Relaxed point defects in Zr5Al3N (P63/mcm)

Each is one defect in a periodic cell, named by the atoms that it adds and removes. Nearby atoms may have rearranged, and its site needn't be the most stable one. Unless it was free, the lattice is the bulk crystal's, which may come from another functional.

One interstitial Be atom (Al6BeN2Zr10), relaxed in r2SCAN with the lattice free:
19
Lattice="0.0217 -0.0364 -5.8313 -4.1153 -7.057 -0.0292 -4.1343 7.0686 0.0708" pbc="T T T"
N -4.049 -6.993 -5.827
Zr -4.407 -2.513 -5.785
Al -3.3 -0.055 -4.664
Zr -5.034 -5.418 -4.367
Al -2.421 -4.162 -4.319
Zr -6.33 0.031 -4.271
Zr -4.919 5.656 -4.224
Al -2.493 4.194 -4.042
N -4.053 -6.952 -2.879
Zr -4.112 -2.134 -2.852
Zr -4.05 2.013 -2.932
Al -5.643 4.061 -2.123
Al -1.7 2.861 -1.604
Zr -3.164 -5.384 -1.41
Zr -1.79 -0.044 -1.443
Zr -3.232 5.524 -1.295
Al -4.921 0.037 -1.18
Be -1.978 -2.626 -0.185
Zr -4.062 2.58 0.013
